Relaxed surfaces of HfTiO4 (P2/c)

Miller indices refer to the conventional cell with roughly a = 4.8 Å, b = 5.6 Å, c = 5.1 Å, beta = 91.0°. A slab's termination, or an adsorbate's site, needn't be the most stable one. Unless it was free, the lattice is the bulk crystal's, which may come from another functional.

A (11-1) slab (8 Hf, 32 O and 8 Ti atoms), relaxed in r2SCAN:
48
Lattice="6.757 0 0 -3.1821 6.5746 0 0 0 26.2208" pbc="T T F"
O 1.931 4.799 7.589
O 4.343 2.836 7.809
O -0.919 5.222 7.878
O 0.525 2.264 8.345
Ti 0.879 5.902 8.529
O 2.755 0.949 8.622
Hf 2.467 3.057 8.61
Ti -1.055 3.482 8.706
Hf 0.915 0.093 8.849
O 5.576 0.247 9.328
O 4.172 4.696 9.612
O 0.568 4.63 9.826
O 5.414 2.749 10.567
O 2.535 2.93 10.622
O 0.99 0.642 10.804
Hf 5.738 0.912 11.353
Ti 4.084 4.073 11.406
O 3.75 0.272 11.481
Hf 0.792 4.616 11.835
O 2.709 5.319 11.778
Ti 2.41 1.468 11.899
O -1.235 4.852 12.338
O 0.777 2.716 12.567
O 3.703 2.679 12.774
O 5.844 0.873 13.447
O 2.013 0.836 13.654
O 0.842 5.275 13.883
Ti 0.379 2.084 14.322
O 3.655 4.808 14.443
Hf -1.185 5.51 14.386
O -0.961 3.28 14.74
Ti 2.28 6.053 14.815
Hf 3.808 2.64 14.867
O 1.799 2.91 15.417
O 0.255 0.622 15.599
O 4.132 0.803 15.654
O -0.96 5.497 16.395
O 2.192 5.43 16.609
O 3.97 3.305 16.892
Hf 1.875 3.459 17.372
Ti 3.845 0.07 17.515
Hf 0.322 0.495 17.61
O 0.034 2.603 17.599
Ti -1.272 4.225 17.692
O 2.264 1.288 17.875
O 0.526 4.905 18.342
O 5.204 0.716 18.412
O -2.324 5.328 18.632

A (111) slab (8 Hf, 32 O and 8 Ti atoms), relaxed in r2SCAN:
48
Lattice="7.1156 0 0 3.3713 6.4796 0 0 0 26.1679" pbc="T T F"
O 3.518 5.863 7.525
O 5.842 3.689 7.948
O 7.958 5.571 7.958
O 2.461 3.315 8.453
Ti 7.57 3.932 8.536
Hf 5.98 0.453 8.567
Hf 4.183 4.484 8.721
O 7.609 1.816 8.783
Ti 2.31 1.516 9.209
O 4.278 1.539 9.379
O 5.471 6.115 9.533
O 9.857 5.785 10.074
O 7.328 4.15 10.379
O 4.618 3.865 10.772
O 2.326 1.964 10.989
Ti 4.364 2.131 11.322
Hf 5.944 5.469 11.421
O 6.193 1.65 11.45
O 4.263 0.081 11.778
Hf 7.769 2.837 11.883
Ti 9.507 6.099 11.893
O 4.323 6.271 12.324
O 9.228 4.339 12.45
O 6.473 4.1 12.946
O 4.014 2.38 13.222
O 1.259 2.141 13.718
O 6.164 0.208 13.844
Ti 0.98 0.381 14.275
Hf 2.718 3.642 14.285
O 6.224 6.399 14.39
Hf 4.543 1.011 14.747
O 4.294 4.829 14.718
Ti 6.123 4.349 14.846
O 8.161 4.516 15.179
O 5.869 2.615 15.396
O 3.159 2.33 15.789
O 0.63 0.694 16.094
O 5.016 0.365 16.635
O 6.209 4.94 16.789
Ti 8.177 4.964 16.959
Hf 6.304 1.996 17.447
O 2.878 4.664 17.385
Ti 2.917 2.548 17.632
Hf 4.507 6.026 17.601
O 8.026 3.164 17.715
O 2.529 0.909 18.21
O 4.645 2.79 18.219
O 6.969 0.616 18.643

A (110) slab (6 Hf, 24 O and 6 Ti atoms), relaxed in r2SCAN:
36
Lattice="5.0398 0 0 0.2468 7.3 0 0 0 24.9442" pbc="T T F"
O 1.647 1.717 7.123
O 1.236 5.215 7.068
Ti 1.223 3.457 7.735
Hf 1.649 7.093 7.734
O 4.595 3.043 8.169
O 3.407 6.588 8.325
O 0.443 0.108 9.424
O 2.067 3.752 9.392
Hf 3.843 2.891 9.991
Ti 4.026 6.59 10.04
O 2.915 1.112 10.285
O 4.7 4.839 10.256
O 0.513 2.402 11.09
O 2.433 6.137 11.073
Ti 1.294 0.72 11.274
Hf 1.332 4.466 11.378
O 4.988 7.036 11.827
O 3.016 3.414 11.941
O 2.024 0.778 13.003
O 0.298 4.457 13.117
Hf 3.954 7.027 13.566
Ti 3.746 3.472 13.67
O 4.527 1.79 13.854
O 2.853 5.356 13.872
O 2.125 3.08 14.659
O 0.587 6.653 14.688
Ti 1.261 4.902 14.905
Hf 1.197 1.302 14.953
O 4.597 4.084 15.52
O 2.973 0.441 15.552
O 1.879 4.905 16.619
O 0.444 1.149 16.775
Ti 3.816 0.736 17.209
Hf 3.637 4.4 17.21
O 3.393 2.476 17.822
O 4.051 6.278 17.876

A (011) slab (6 Hf, 24 O and 6 Ti atoms), relaxed in r2SCAN:
36
Lattice="4.7692 0 0 -0.2608 7.4791 0 0 0 26.0499" pbc="T T F"
O 1.156 1.076 7.443
O 3.309 5.967 7.809
Ti 4.443 7.365 8.088
O 1.342 3.869 8.328
Hf 1.996 2.144 8.932
O 3.646 0.882 9.146
Hf 2.228 5.278 9.329
O 0.712 6.774 9.488
O 3.35 3.583 9.973
O 0.894 1.907 10.549
Ti 4.643 0.177 11.012
O 3.17 6.246 11.035
O 0.996 4.625 11.173
Ti 4.495 3.277 11.395
O 3.569 1.474 11.852
O 0.88 7.295 12.289
Hf 2.054 5.461 12.699
O 3.424 3.997 12.819
O 0.823 2.777 13.231
Hf 2.193 1.313 13.35
O 3.107 6.958 13.761
O 0.679 5.3 14.198
Ti 4.522 3.497 14.655
O 3.251 2.149 14.877
O 1.077 0.528 15.014
Ti 4.374 6.596 15.038
O 3.354 4.867 15.501
O 0.898 3.191 16.077
O 3.535 0 16.562
Hf 2.02 1.496 16.721
O 0.602 5.892 16.904
Hf 2.252 4.63 17.118
O 2.905 2.904 17.722
Ti 4.313 6.888 17.961
O 0.938 0.807 18.241
O 3.091 5.698 18.606

A (120) slab (10 Hf, 40 O and 10 Ti atoms), relaxed in r2SCAN:
60
Lattice="5.0398 0 0 0.4937 11.0155 0 0 0 27.0267" pbc="T T F"
O 0.257 2.06 7.508
O 0.784 4.785 7.766
Ti 4.518 3.571 8.097
O 3.355 5.364 8.564
O 3.254 10.978 8.686
O 2.834 2.959 8.882
Hf 1.5 1.451 8.976
O 2.567 8.209 8.988
Hf 4.113 7.104 9.239
Ti 1.757 4.784 9.375
O 0.283 3.357 9.767
O 5.06 8.92 9.846
O 0.9 6.316 9.964
O 0.042 0.734 10.189
Ti 4.101 10.522 10.209
Hf 1.688 8.15 10.803
O 2.573 1.263 10.945
O 3.373 6.89 11.061
O 2.344 4.148 11.181
Hf 3.888 2.827 11.252
O 2.599 9.889 11.279
Ti 1.097 0.426 12.106
O 4.777 4.702 12.228
O 5.084 10.403 12.214
O 0.495 2.175 12.357
O 0.595 7.527 12.497
Ti 4.071 6.326 12.794
Hf 1.448 3.978 13.119
O 3.106 2.726 13.287
O 3.083 8.108 13.456
O 2.45 5.685 13.57
O 1.933 0.052 13.74
Hf 4.085 9.816 13.908
Ti 1.462 7.467 14.232
O 4.939 6.267 14.529
O 4.544 0.604 14.669
O 0.45 3.391 14.813
O 0.757 9.092 14.799
Ti 3.943 2.352 14.921
O 2.935 3.905 15.747
O 3.19 9.646 15.845
Hf 1.646 10.967 15.774
O 2.161 6.904 15.965
O 2.467 1.516 16.082
Hf 3.846 5.644 16.224
O 4.998 2.044 16.838
Ti 1.432 3.272 16.818
O 4.634 7.478 17.063
O 0.473 4.874 17.18
O 5.25 10.437 17.259
Ti 3.777 9.01 17.652
Hf 1.421 6.69 17.788
O 2.966 5.585 18.038
Hf 3.54 1.328 18.05
O 2.7 10.835 18.144
O 2.28 2.816 18.341
O 2.178 8.43 18.463
Ti 1.015 10.223 18.93
O 4.75 9.009 19.261
O 4.783 0.718 19.519
